Relaxed surfaces of Bi2Te6Ca9 (Cmc21)

Miller indices refer to the conventional cell with roughly a = 4.5 Å, b = 14.8 Å, c = 33.9 Å. A slab's termination, or an adsorbate's site, needn't be the most stable one. Unless it was free, the lattice is the bulk crystal's, which may come from another functional.

A (130) slab (16 Bi, 72 Ca and 48 Te atoms), relaxed in r2SCAN+rVV10 with the first 80 atoms held:
136
Lattice="10.083 0 0 0 33.4825 0 0 0 30.9828" pbc="T T F"
Ca 9.202 6.496 11.779
Ca 5.913 21.463 11.844
Te 9.229 29.68 11.803
Te 5.951 11.003 11.878
Bi 6.152 5.855 12.06
Ca 2.881 11.851 12.14
Bi 2.988 22.596 12.237
Ca 6.26 28.592 12.156
Te 3.189 27.744 12.419
Ca 3.227 4.722 12.453
Te 9.994 12.939 12.493
Ca 10.021 23.238 12.517
Te 0.179 3.776 12.735
Ca 0.122 26.935 12.684
Ca 6.95 13.916 12.779
Ca 7.181 2.93 12.988
Te 3.919 14.751 13.076
Bi 7.431 25.354 13.213
Te 4.19 1.849 13.322
Ca 0.919 15.797 13.402
Ca 4.325 25.066 13.443
Ca 1.18 0.917 13.638
Te 7.982 16.74 13.71
Te 8.226 -0.001 13.93
Ca 4.945 17.658 14.002
Ca 1.799 8.324 14.196
Ca 5.206 32.538 14.237
Te 1.934 18.59 14.318
Bi 8.777 8.613 14.427
Te 2.206 31.492 14.563
Ca 9.026 19.671 14.652
Te 5.946 20.517 14.905
Ca 9.258 30.657 14.861
Ca 6.002 10.193 14.956
Ca 6.187 6.496 15.122
Te 6.213 29.68 15.146
Te 2.935 11.003 15.221
Ca 2.897 21.463 15.187
Bi 3.137 5.855 15.403
Ca 9.948 11.851 15.483
Ca 3.244 28.592 15.5
Bi 10.055 22.596 15.58
Ca 0.212 4.722 15.796
Te 6.979 12.939 15.837
Te 0.174 27.744 15.762
Ca 7.005 23.238 15.861
Ca 7.19 26.935 16.027
Te 7.246 3.776 16.078
Ca 3.934 13.916 16.122
Ca 4.166 2.93 16.331
Te 0.903 14.751 16.42
Bi 4.415 25.354 16.556
Te 1.175 1.849 16.665
Ca 7.987 15.797 16.746
Ca 1.31 25.066 16.786
Ca 8.247 0.917 16.981
Te 4.966 16.74 17.053
Te 5.21 -0.001 17.273
Ca 1.929 17.658 17.345
Ca 8.867 8.324 17.54
Ca 2.19 32.538 17.58
Te 9.002 18.59 17.661
Bi 5.761 8.613 17.77
Te 9.273 31.492 17.906
Ca 6.011 19.671 17.995
Te 2.93 20.517 18.248
Ca 6.243 30.657 18.204
Ca 2.987 10.193 18.299
Ca 3.171 6.496 18.465
Ca 9.965 21.463 18.53
Te 3.198 29.68 18.489
Te 10.003 11.003 18.564
Bi 0.121 5.855 18.746
Ca 6.932 11.851 18.826
Ca 0.229 28.592 18.843
Bi 7.04 22.596 18.923
Ca 7.279 4.722 19.139
Te 7.241 27.744 19.105
Te 3.963 12.939 19.18
Ca 3.99 23.238 19.204
Ca 7.677 8.285 7.675
Bi 4.615 8.717 7.707
Bi 9.219 5.781 8.517
Ca 1.919 10.239 8.452
Te 8.916 11.018 8.458
Ca 2.185 6.5 8.612
Ca 5.824 11.828 8.881
Te 2.884 13.016 9.123
Ca 6.299 4.655 9.217
Te 3.229 3.733 9.333
Ca 9.927 13.918 9.559
Ca 0.137 2.918 9.733
Te 6.908 14.783 9.68
Te 7.226 1.791 9.93
Ca 3.916 15.797 10.183
Te 0.893 16.78 10.319
Ca 4.213 0.902 10.4
Te 1.175 33.446 10.543
Ca 4.803 8.334 10.842
Ca 7.945 17.636 10.763
Te 4.939 18.638 10.909
Ca 8.231 32.553 11.001
Bi 1.687 8.582 11.131
Te 5.234 31.455 11.162
Ca 1.937 19.666 11.405
Te 8.914 20.553 11.473
Ca 8.998 10.197 11.582
Ca 2.209 30.669 11.613
Ca 0.9 13.928 19.37
Ca 4.194 26.938 19.401
Te 4.278 3.812 19.51
Ca 1.172 2.924 19.578
Te 7.958 14.714 19.821
Bi 1.422 25.323 19.852
Ca 4.961 15.811 19.982
Te 8.253 1.896 20.074
Ca 8.39 25.075 20.141
Ca 5.248 0.895 20.22
Te 1.934 16.705 20.44
Ca 8.979 17.643 20.583
Te 2.216 0.039 20.664
Ca 9.276 32.538 20.799
Te 5.966 18.532 21.053
Ca 2.972 19.659 21.25
Te 6.284 31.525 21.303
Ca 3.265 30.659 21.424
Te 9.963 20.474 21.65
Ca 6.893 21.396 21.766
Te 0.225 29.757 21.86
Ca 7.368 28.57 22.102
Ca 0.925 23.242 22.371
Bi 3.973 22.522 22.466
Ca 1.19 26.98 22.53
Te 4.277 27.759 22.525
Ca 5.515 25.026 23.308
Bi 8.577 25.459 23.276

A (001) slab (4 Bi, 18 Ca and 12 Te atoms), relaxed in r2SCAN+rVV10 with the first 24 atoms held:
34
Lattice="4.5023 0 0 2.2511 7.4872 0 0 0 46.6744" pbc="T T F"
Te 2.251 0.515 12.124
Ca 2.251 5.933 13.101
Te 4.502 3.881 13.937
Ca 2.251 1.873 14.983
Te 2.251 7.323 15.925
Ca 4.502 5.263 16.843
Te 2.251 3.24 17.776
Ca 4.502 1.242 18.857
Te 4.502 6.612 19.702
Ca 2.251 4.537 20.649
Bi 4.502 2.628 21.782
Ca 2.251 0.551 22.423
Ca 4.502 4.429 24.251
Bi 2.251 6.581 24.539
Ca 2.251 0.8 26.12
Te 4.502 2.899 26.93
Ca 2.251 5.004 27.777
Te 4.502 6.972 28.865
Ca 4.502 1.554 29.843
Te 2.251 3.606 30.678
Ca 4.502 5.615 31.724
Te 4.502 0.164 32.667
Ca 2.251 2.224 33.585
Te 4.502 4.248 34.517
Ca 2.251 2.899 7.608
Bi 4.502 0.972 7.964
Ca 4.502 6.741 9.328
Te 2.251 4.619 10.133
Ca 4.502 2.471 11.016
Ca 2.251 6.234 35.617
Te 2.251 0.884 36.51
Ca 4.502 3.01 37.332
Bi 2.251 4.734 38.659
Ca 4.502 6.649 39.036
